Relaxed structures: Pb(111) on TiN(001) (rock salt structure)

The metal film is strained to fit the substrate, and the learned potential PET-MAD placed it. DFT then relaxed the substrate's upper half and the film's two nearest planes, with the rest of the film rigid.

The strained film alone (28 Pb atoms), relaxed in r2SCAN+rVV10:
28
Lattice="-5.9753 0 0 -2.9876 -11.9505 0 0 0 29.4415" pbc="T T F"
Pb -8.625 -11.696 14.901
Pb -5.644 -9.977 14.914
Pb -2.65 -8.271 14.907
Pb -5.64 -6.569 14.896
Pb -2.646 -4.849 14.918
Pb -5.632 -3.161 14.894
Pb -2.648 -1.437 14.925
Pb -4.598 -11.736 17.621
Pb -7.586 -10.022 17.632
Pb -4.598 -8.315 17.625
Pb -7.582 -6.615 17.626
Pb -4.597 -4.895 17.629
Pb -1.606 -3.203 17.62
Pb -4.596 -1.48 17.632
Pb -6.544 -11.738 20.649
Pb -3.557 -10.031 20.649
Pb -6.544 -8.323 20.649
Pb -3.557 -6.616 20.649
Pb -6.544 -4.909 20.649
Pb -3.557 -3.202 20.649
Pb -0.569 -1.494 20.649
Pb -8.536 -11.738 23.509
Pb -5.549 -10.031 23.509
Pb -2.561 -8.323 23.509
Pb -5.549 -6.616 23.509
Pb -2.561 -4.909 23.509
Pb -5.549 -3.202 23.509
Pb -2.561 -1.494 23.509

The substrate's slab alone (32 N and 32 Ti atoms), relaxed in r2SCAN+rVV10:
64
Lattice="-5.9753 0 0 -2.9876 -11.9505 0 0 0 29.4415" pbc="T T F"
N -5.976 -8.963 5.5
N -2.988 -8.963 5.5
N -5.976 -5.976 5.5
N -2.988 -5.976 5.5
N -5.976 -2.988 5.5
N -2.988 -2.988 5.5
N -2.988 0 5.5
N 0 0 5.5
Ti -7.469 -10.457 5.66
Ti -4.482 -10.457 5.66
Ti -7.469 -7.47 5.66
Ti -4.482 -7.47 5.66
Ti -4.482 -4.482 5.66
Ti -1.494 -4.482 5.66
Ti -4.482 -1.494 5.66
Ti -1.494 -1.494 5.66
N -7.469 -10.457 7.657
N -4.481 -10.457 7.657
Ti -5.975 -8.963 7.657
Ti -2.988 -8.963 7.657
N -7.469 -7.469 7.657
N -4.481 -7.469 7.657
Ti -5.975 -5.975 7.657
Ti -2.988 -5.975 7.657
N -4.481 -4.481 7.657
N -1.494 -4.481 7.657
Ti -5.975 -2.988 7.657
Ti -2.988 -2.988 7.657
N -4.481 -1.494 7.657
N -1.494 -1.494 7.657
Ti -2.988 0 7.657
Ti 0 0 7.657
Ti -7.469 -10.457 9.757
Ti -4.481 -10.457 9.757
N -5.975 -8.963 9.789
N -2.987 -8.963 9.789
Ti -7.469 -7.469 9.757
Ti -4.481 -7.469 9.757
N -5.975 -5.975 9.789
N -2.987 -5.975 9.789
Ti -4.481 -4.481 9.757
Ti -1.494 -4.481 9.757
N -5.975 -2.988 9.789
N -2.987 -2.988 9.789
Ti -4.481 -1.494 9.757
Ti -1.494 -1.494 9.757
N -2.987 0 9.789
N 0 0 9.789
Ti -5.975 -8.963 11.776
Ti -2.987 -8.963 11.776
Ti -5.975 -5.975 11.776
Ti -2.987 -5.975 11.776
Ti -5.975 -2.987 11.776
Ti -2.987 -2.987 11.776
Ti -2.987 0 11.776
Ti 0 0 11.776
N -7.469 -10.457 11.932
N -4.481 -10.457 11.932
N -7.469 -7.469 11.932
N -4.481 -7.469 11.932
N -4.481 -4.481 11.932
N -1.493 -4.481 11.932
N -4.481 -1.494 11.932
N -1.493 -1.494 11.932

The strained film alone (28 Pb atoms), relaxed in r2SCAN+rVV10:
28
Lattice="-5.9753 0 0 -2.9876 -11.9505 0 0 0 29.4415" pbc="T T F"
Pb -8.561 -11.723 13.934
Pb -5.573 -10.015 13.934
Pb -2.586 -8.308 13.934
Pb -5.573 -6.601 13.934
Pb -2.586 -4.894 13.934
Pb -5.573 -3.187 13.934
Pb -2.586 -1.48 13.934
Pb -4.492 -11.721 16.669
Pb -7.479 -10.013 16.669
Pb -4.492 -8.306 16.669
Pb -7.479 -6.599 16.669
Pb -4.492 -4.892 16.669
Pb -1.504 -3.185 16.669
Pb -4.492 -1.477 16.669
Pb -6.516 -11.729 19.733
Pb -3.528 -10.021 19.733
Pb -6.516 -8.314 19.733
Pb -3.528 -6.607 19.733
Pb -6.516 -4.9 19.733
Pb -3.528 -3.192 19.733
Pb -0.54 -1.485 19.733
Pb -8.508 -11.729 22.593
Pb -5.52 -10.021 22.593
Pb -2.532 -8.314 22.593
Pb -5.52 -6.607 22.593
Pb -2.532 -4.9 22.593
Pb -5.52 -3.192 22.593
Pb -2.532 -1.485 22.593
